Relaxed point defects in FeP2 (Pnnm)

Each is one defect in a periodic cell, named by the atoms that it adds and removes. Nearby atoms may have rearranged, and its site needn't be the most stable one. Unless it was free, the lattice is the bulk crystal's, which may come from another functional.

Fe in place of one P atom (Fe25P47, charge -1, atomic moments summing to 2 μB), loosely relaxed in r2SCAN:
72
Lattice="0 5.6335 -8.1526 0 -5.6335 -8.1526 -9.856 5.6335 0" pbc="T T T"
P -1.628 0.726 -14.945
P -8.225 4.898 -14.949
Fe -0.002 -0.002 -13.608
P -4.091 2.086 -13.589
P -5.772 3.552 -13.586
Fe -7.395 2.813 -12.254
P -3.302 -0.734 -12.233
P -1.615 0.734 -12.232
Fe -2.46 2.815 -12.217
P -8.234 4.893 -12.24
P -6.554 6.368 -12.234
P -0.842 -2.083 -10.874
Fe -4.927 0.001 -10.877
P -4.086 2.083 -10.88
P -0.836 3.543 -10.873
P -5.76 3.554 -10.89
Fe -9.85 5.631 -10.874
Fe -4.923 5.635 -10.877
P -9.009 7.715 -10.877
P -9.022 2.096 -10.783
Fe -7.329 2.836 -9.566
Fe -2.47 -2.817 -9.549
P -3.313 -0.733 -9.523
P -6.551 0.747 -9.502
P -1.62 0.734 -9.518
Fe -2.466 2.81 -9.515
P -8.217 4.891 -9.521
P -3.315 4.891 -9.516
P -6.543 6.37 -9.515
Fe -7.384 8.451 -9.508
P -5.758 -2.088 -8.155
P -0.93 -2.015 -8.156
Fe -4.927 -0.002 -8.156
Fe -9.122 2.144 -8.152
P -4.092 2.084 -8.155
P -5.773 3.541 -8.155
P -0.857 3.522 -8.155
Fe -9.846 5.64 -8.155
Fe -4.924 5.631 -8.156
Fe -0.03 5.56 -8.156
P -9.003 7.715 -8.155
P -4.081 7.72 -8.156
Fe -2.47 -2.817 -6.762
P -3.313 -0.733 -6.788
P -6.551 0.747 -6.809
P -1.62 0.734 -6.792
Fe -2.466 2.81 -6.796
P -8.217 4.891 -6.79
P -3.315 4.891 -6.796
P -6.543 6.371 -6.796
Fe -7.384 8.451 -6.803
Fe -7.328 2.836 -6.744
P -9.022 2.097 -5.528
P -0.842 -2.083 -5.436
Fe -4.927 0.001 -5.434
P -4.086 2.083 -5.43
P -0.836 3.544 -5.437
P -5.759 3.554 -5.421
Fe -9.85 5.631 -5.437
Fe -4.923 5.635 -5.434
P -9.01 7.715 -5.433
P -3.302 -0.734 -4.078
P -1.615 0.734 -4.079
Fe -7.395 2.813 -4.057
Fe -2.46 2.815 -4.094
P -8.233 4.893 -4.071
P -6.554 6.368 -4.077
Fe -0.002 -0.002 -2.704
P -4.092 2.086 -2.722
P -5.772 3.552 -2.725
P -1.628 0.726 -1.366
P -8.226 4.897 -1.362

Fe in place of one P atom (Fe25P47, charge +2, atomic moments summing to 5.2 μB), loosely relaxed in r2SCAN:
72
Lattice="0 5.6335 -8.1526 0 -5.6335 -8.1526 -9.856 5.6335 0" pbc="T T T"
P -1.622 0.703 -14.938
P -8.228 4.869 -14.945
P -4.091 2.082 -13.587
P -5.773 3.548 -13.589
Fe -9.853 5.622 -13.611
P -3.307 -0.741 -12.242
P -1.623 0.729 -12.245
Fe -7.389 2.812 -12.219
Fe -2.464 2.812 -12.245
P -8.228 4.896 -12.239
P -6.552 6.369 -12.24
P -0.835 -2.08 -10.902
Fe -4.935 -0.007 -10.881
P -4.086 2.074 -10.879
P -0.834 3.541 -10.884
P -5.749 3.555 -10.877
Fe -9.854 5.633 -10.88
Fe -4.925 5.636 -10.876
P -9.008 7.712 -10.893
P -9.028 2.079 -10.819
P -1.631 0.759 -9.555
Fe -2.437 -2.819 -9.509
P -3.316 -0.716 -9.54
P -6.546 0.706 -9.499
Fe -7.375 2.822 -9.516
Fe -2.464 2.817 -9.527
P -8.239 4.929 -9.528
P -3.316 4.89 -9.521
P -6.54 6.371 -9.518
Fe -7.386 8.44 -9.52
P -5.76 -2.096 -8.16
P -1.1 -1.824 -8.155
Fe -4.918 -0.014 -8.16
Fe -0.02 0.02 -8.16
P -4.08 2.072 -8.16
Fe -9.297 2.181 -8.194
P -5.74 3.547 -8.161
P -0.867 3.519 -8.16
Fe -0.014 5.548 -8.159
Fe -4.919 5.636 -8.162
P -9.002 7.725 -8.161
P -4.08 7.702 -8.159
Fe -2.442 -2.82 -6.807
P -3.318 -0.716 -6.779
P -6.55 0.711 -6.822
P -1.632 0.759 -6.765
Fe -7.382 2.82 -6.818
Fe -2.465 2.818 -6.792
P -8.238 4.922 -6.793
P -3.316 4.891 -6.799
P -6.542 6.37 -6.804
Fe -7.386 8.44 -6.799
P -9.027 2.076 -5.513
P -0.833 -2.082 -5.419
Fe -4.937 -0.006 -5.44
P -4.09 2.076 -5.442
P -0.833 3.54 -5.436
P -5.759 3.553 -5.449
Fe -9.853 5.633 -5.44
Fe -4.928 5.634 -5.445
P -9.007 7.711 -5.431
P -3.306 -0.739 -4.08
P -1.623 0.729 -4.076
Fe -7.389 2.812 -4.099
Fe -2.464 2.812 -4.075
P -8.229 4.894 -4.081
P -6.552 6.367 -4.081
P -4.09 2.083 -2.732
P -5.773 3.547 -2.732
Fe -9.853 5.625 -2.706
P -1.622 0.703 -1.378
P -8.228 4.869 -1.374

Fe in place of one P atom (Fe25P47, charge +4, atomic moments summing to 5.2 μB), loosely relaxed in r2SCAN:
72
Lattice="0 5.6335 -8.1526 0 -5.6335 -8.1526 -9.856 5.6335 0" pbc="T T T"
P -1.651 0.707 -14.909
P -8.189 4.848 -14.926
Fe -9.84 5.622 -13.652
P -4.093 2.078 -13.579
P -5.763 3.549 -13.589
P -3.311 -0.739 -12.239
P -1.622 0.731 -12.244
Fe -7.39 2.814 -12.222
Fe -2.457 2.814 -12.24
P -8.216 4.898 -12.235
P -6.549 6.374 -12.244
P -0.827 -2.065 -10.909
Fe -4.936 -0.002 -10.872
P -8.994 2.096 -10.879
P -4.094 2.081 -10.881
P -0.832 3.543 -10.882
P -5.768 3.557 -10.872
Fe -9.846 5.638 -10.889
Fe -4.931 5.634 -10.873
P -9.001 7.714 -10.894
P -1.632 0.763 -9.566
Fe -2.409 -2.819 -9.497
P -3.311 -0.714 -9.545
P -6.541 0.728 -9.476
Fe -7.397 2.808 -9.46
Fe -2.462 2.819 -9.525
P -8.239 4.905 -9.513
P -3.32 4.887 -9.519
P -6.548 6.364 -9.517
Fe -7.378 8.436 -9.524
Fe -9.422 2.192 -8.433
P -5.746 -2.102 -8.163
Fe -4.9 -0.017 -8.157
Fe -0.028 0.035 -8.152
P -4.077 2.067 -8.159
P -0.875 3.457 -8.17
P -5.72 3.561 -8.18
Fe -4.92 5.616 -8.161
P -8.977 7.716 -8.168
P -4.074 7.697 -8.158
P -1.159 -1.761 -8.124
Fe -0.012 5.529 -8.099
Fe -7.426 2.805 -6.897
Fe -2.443 -2.821 -6.8
P -3.317 -0.716 -6.765
P -6.535 0.688 -6.829
Fe -2.461 2.816 -6.791
P -8.252 4.939 -6.796
P -3.323 4.884 -6.788
P -6.542 6.363 -6.802
Fe -7.376 8.433 -6.795
P -1.638 0.762 -6.745
P -9.028 2.089 -5.51
P -9 7.707 -5.453
P -0.833 -2.077 -5.416
Fe -4.931 -0.002 -5.439
P -4.092 2.074 -5.445
P -0.837 3.533 -5.442
P -5.769 3.555 -5.446
Fe -9.852 5.636 -5.421
Fe -4.939 5.627 -5.444
P -3.305 -0.741 -4.066
P -1.621 0.732 -4.059
Fe -7.388 2.814 -4.115
Fe -2.458 2.812 -4.072
P -8.217 4.9 -4.075
P -6.549 6.376 -4.07
P -4.086 2.081 -2.725
P -5.765 3.554 -2.725
Fe -9.831 5.64 -2.643
P -1.631 0.71 -1.363
P -8.191 4.861 -1.349

P in place of one Fe atom (Fe23P49, charge +1), loosely relaxed in r2SCAN:
72
Lattice="0 5.6335 -8.1526 0 -5.6335 -8.1526 -9.856 5.6335 0" pbc="T T T"
P -1.635 0.736 -14.86
P -8.264 4.903 -14.84
P -4.098 2.08 -13.59
P -5.779 3.551 -13.592
Fe -0.03 0.01 -13.465
P -3.314 -0.737 -12.222
P -1.653 0.738 -12.198
Fe -7.398 2.811 -12.225
Fe -2.478 2.819 -12.223
P -8.24 4.899 -12.204
P -6.553 6.358 -12.225
P -0.862 -2.067 -10.867
Fe -4.923 -0.003 -10.883
P -9.04 2.095 -10.89
P -4.093 2.073 -10.879
P -5.768 3.551 -10.881
P -0.854 3.554 -10.891
Fe -4.924 5.625 -10.877
P -9.016 7.706 -10.877
Fe -0.015 0.002 -10.835
Fe -2.481 -2.832 -9.514
P -3.323 -0.744 -9.516
P -6.532 0.744 -9.534
P -1.636 0.711 -9.507
Fe -7.391 2.81 -9.519
Fe -2.467 2.811 -9.506
P -8.23 4.901 -9.522
P -3.32 4.884 -9.494
P -6.542 6.356 -9.518
Fe -7.371 8.426 -9.544
P -5.778 -2.09 -8.151
P -0.861 -2.105 -8.152
Fe -4.946 -0.007 -8.157
P -8.977 2.164 -8.181
P -0.841 3.415 -8.189
Fe -4.927 5.626 -8.152
P -8.98 7.684 -8.167
P -4.094 2.075 -8.147
P -5.772 3.549 -8.147
Fe -9.85 5.613 -8.149
P -4.1 7.712 -8.143
Fe -2.467 -2.82 -6.788
P -3.316 -0.733 -6.794
P -6.579 0.712 -6.801
P -1.623 0.725 -6.796
Fe -7.415 2.794 -6.804
Fe -2.44 2.832 -6.808
P -8.234 4.893 -6.792
P -3.294 4.912 -6.803
P -6.555 6.363 -6.791
Fe -7.409 8.448 -6.789
P -0.848 -2.079 -5.434
Fe -4.939 -0.002 -5.44
Fe -0.001 -0.004 -5.448
P -9.038 2.064 -5.412
P -4.09 2.079 -5.449
P -5.772 3.549 -5.445
P -0.835 3.57 -5.413
Fe -4.932 5.629 -5.436
P -9.022 7.71 -5.434
P -3.314 -0.736 -4.096
P -1.644 0.737 -4.116
Fe -7.388 2.8 -4.092
Fe -2.473 2.815 -4.085
P -8.227 4.897 -4.068
P -6.545 6.369 -4.089
Fe -0.072 0.026 -2.737
P -4.088 2.07 -2.731
P -5.753 3.534 -2.742
P -8.097 4.861 -1.616
P -1.698 0.738 -1.433
P -9.656 5.541 -0.232

P in place of one Fe atom (Fe23P49, charge +3), relaxed in r2SCAN:
72
Lattice="0 5.6335 -8.1526 0 -5.6335 -8.1526 -9.856 5.6335 0" pbc="T T T"
P -1.668 0.752 -14.817
P -8.192 4.865 -14.796
P -4.095 2.073 -13.591
P -5.764 3.546 -13.59
Fe -0.001 -0.006 -13.537
P -3.313 -0.743 -12.227
P -1.644 0.731 -12.204
Fe -7.392 2.806 -12.229
Fe -2.468 2.815 -12.229
P -8.215 4.89 -12.198
P -6.547 6.365 -12.224
P -0.85 -2.073 -10.878
Fe -4.925 -0.005 -10.879
Fe -0.002 -0.005 -10.868
P -9.025 2.086 -10.884
P -4.093 2.07 -10.881
P -5.768 3.549 -10.88
P -0.839 3.537 -10.882
Fe -4.935 5.625 -10.876
P -9.01 7.698 -10.878
Fe -2.484 -2.817 -9.516
P -3.32 -0.736 -9.515
P -1.63 0.717 -9.514
P -6.52 0.751 -9.515
Fe -7.396 2.809 -9.513
Fe -2.466 2.81 -9.512
P -8.23 4.902 -9.513
P -3.341 4.868 -9.509
P -6.541 6.357 -9.513
Fe -7.376 8.437 -9.516
P -0.864 -2.089 -8.165
Fe -4.937 -0.006 -8.155
Fe 0 -0.007 -8.152
P -8.991 2.189 -8.184
P -0.867 3.424 -8.184
Fe -4.926 5.626 -8.154
P -8.995 7.706 -8.165
P -5.764 -2.088 -8.147
P -4.091 2.073 -8.148
P -5.769 3.547 -8.148
P -4.097 7.708 -8.147
Fe -2.455 -2.827 -6.803
P -3.314 -0.735 -6.794
P -6.552 0.729 -6.811
P -1.621 0.725 -6.797
Fe -7.419 2.795 -6.807
Fe -2.44 2.825 -6.808
P -8.239 4.894 -6.795
P -3.308 4.892 -6.811
P -6.548 6.355 -6.792
Fe -7.409 8.452 -6.802
P -0.842 -2.08 -5.43
Fe -4.933 -0.005 -5.441
Fe -0.002 -0.006 -5.42
P -9.032 2.066 -5.422
P -4.089 2.075 -5.445
P -5.771 3.546 -5.446
P -0.83 3.557 -5.422
Fe -4.928 5.626 -5.441
P -9.02 7.702 -5.43
P -3.318 -0.747 -4.087
P -1.645 0.731 -4.091
Fe -7.391 2.805 -4.084
Fe -2.468 2.816 -4.084
P -8.217 4.89 -4.086
P -6.543 6.367 -4.087
Fe -0.007 -0.004 -2.665
P -4.104 2.077 -2.737
P -5.756 3.543 -2.737
P -1.777 0.77 -1.534
P -8.086 4.853 -1.533
P -9.85 5.623 -0.271

P in place of one Fe atom (Fe23P49, charge +2, atomic moments summing to 0.8 μB), loosely relaxed in r2SCAN:
72
Lattice="0 5.6335 -8.1526 0 -5.6335 -8.1526 -9.856 5.6335 0" pbc="T T T"
P -1.641 0.74 -14.831
P -8.224 4.883 -14.822
P -4.094 2.075 -13.59
P -5.769 3.548 -13.591
Fe -0.011 -0.003 -13.495
P -3.311 -0.74 -12.223
P -1.644 0.733 -12.197
Fe -7.391 2.807 -12.224
Fe -2.471 2.815 -12.224
P -8.222 4.891 -12.203
P -6.549 6.361 -12.226
P -0.852 -2.075 -10.874
Fe -4.926 -0.005 -10.88
Fe -0.004 -0.005 -10.85
P -9.026 2.087 -10.886
P -4.094 2.071 -10.879
P -0.841 3.539 -10.886
P -5.767 3.551 -10.879
Fe -4.93 5.627 -10.879
P -9.011 7.698 -10.876
Fe -2.481 -2.825 -9.522
P -3.32 -0.74 -9.516
P -6.53 0.742 -9.516
P -1.634 0.716 -9.513
Fe -7.393 2.808 -9.512
Fe -2.467 2.812 -9.51
P -8.228 4.903 -9.515
P -3.329 4.878 -9.508
P -6.541 6.359 -9.517
Fe -7.379 8.442 -9.529
P -0.866 -2.091 -8.16
Fe -4.939 -0.007 -8.156
P -8.991 2.186 -8.182
P -0.862 3.428 -8.184
Fe -4.924 5.627 -8.155
P -8.99 7.704 -8.163
P -5.769 -2.089 -8.148
Fe -0.002 -0.009 -8.149
P -4.094 2.072 -8.148
P -5.769 3.548 -8.147
P -4.096 7.71 -8.147
Fe -2.458 -2.829 -6.793
P -3.313 -0.737 -6.792
P -6.565 0.716 -6.805
P -1.625 0.726 -6.797
Fe -7.416 2.792 -6.807
Fe -2.443 2.829 -6.808
P -8.235 4.893 -6.797
P -3.298 4.904 -6.808
P -6.549 6.357 -6.792
Fe -7.405 8.45 -6.792
P -0.844 -2.084 -5.431
Fe -4.932 -0.004 -5.438
Fe -0.002 -0.006 -5.434
P -9.032 2.062 -5.418
P -4.09 2.076 -5.447
P -5.771 3.547 -5.446
P -0.831 3.56 -5.418
Fe -4.927 5.627 -5.438
P -9.018 7.706 -5.431
P -3.314 -0.744 -4.091
P -1.644 0.734 -4.103
Fe -7.39 2.804 -4.088
Fe -2.47 2.816 -4.086
P -8.218 4.89 -4.092
P -6.544 6.367 -4.088
Fe -0.018 0.001 -2.717
P -4.098 2.076 -2.735
P -5.759 3.541 -2.737
P -8.113 4.861 -1.554
P -1.737 0.756 -1.512
P -9.823 5.611 -0.235

P in place of one Fe atom (Fe23P49, charge +4, atomic moments summing to 0.9 μB), relaxed in r2SCAN:
72
Lattice="0 5.6335 -8.1526 0 -5.6335 -8.1526 -9.856 5.6335 0" pbc="T T T"
P -1.667 0.762 -14.754
P -8.193 4.858 -14.75
P -4.097 2.073 -13.589
P -5.763 3.547 -13.589
Fe -0.003 -0.007 -13.531
P -3.316 -0.745 -12.219
P -1.65 0.733 -12.18
Fe -7.386 2.805 -12.229
Fe -2.474 2.816 -12.229
P -8.211 4.887 -12.179
P -6.545 6.366 -12.219
P -0.849 -2.076 -10.881
Fe -4.932 -0.007 -10.873
Fe -0.003 -0.007 -10.864
P -9.023 2.086 -10.895
P -4.095 2.068 -10.878
P -0.838 3.535 -10.895
P -5.765 3.553 -10.878
Fe -4.927 5.628 -10.873
P -9.012 7.696 -10.881
Fe -2.472 -2.825 -9.513
P -3.322 -0.737 -9.515
P -1.633 0.72 -9.514
P -6.523 0.751 -9.509
Fe -7.395 2.802 -9.512
Fe -2.466 2.818 -9.512
P -8.228 4.901 -9.513
P -3.338 4.869 -9.508
P -6.538 6.358 -9.515
Fe -7.388 8.445 -9.513
P -0.874 -2.085 -8.165
Fe -4.938 -0.01 -8.153
Fe -0.002 -0.006 -8.155
P -8.979 2.221 -8.177
P -0.881 3.399 -8.177
Fe -4.922 5.63 -8.153
P -8.986 7.705 -8.165
P -5.766 -2.086 -8.146
P -4.092 2.071 -8.148
P -5.769 3.55 -8.148
P -4.095 7.708 -8.146
Fe -2.445 -2.837 -6.802
P -3.316 -0.736 -6.791
P -6.552 0.729 -6.809
P -1.625 0.725 -6.798
Fe -7.415 2.791 -6.804
Fe -2.446 2.829 -6.805
P -8.236 4.895 -6.798
P -3.309 4.891 -6.809
P -6.545 6.356 -6.791
Fe -7.416 8.458 -6.802
P -0.84 -2.08 -5.43
Fe -4.937 -0.008 -5.442
Fe -0.003 -0.007 -5.439
P -9.029 2.066 -5.413
P -4.093 2.072 -5.444
P -5.767 3.549 -5.443
P -0.832 3.553 -5.413
Fe -4.923 5.629 -5.443
P -9.021 7.7 -5.43
P -3.317 -0.748 -4.094
P -1.648 0.731 -4.115
Fe -7.386 2.803 -4.084
Fe -2.474 2.817 -4.084
P -8.213 4.889 -4.114
P -6.543 6.368 -4.093
Fe -0.003 -0.006 -2.698
P -4.103 2.077 -2.735
P -5.758 3.544 -2.735
P -1.763 0.774 -1.585
P -8.098 4.847 -1.585
P -0.001 -0.007 -0.274
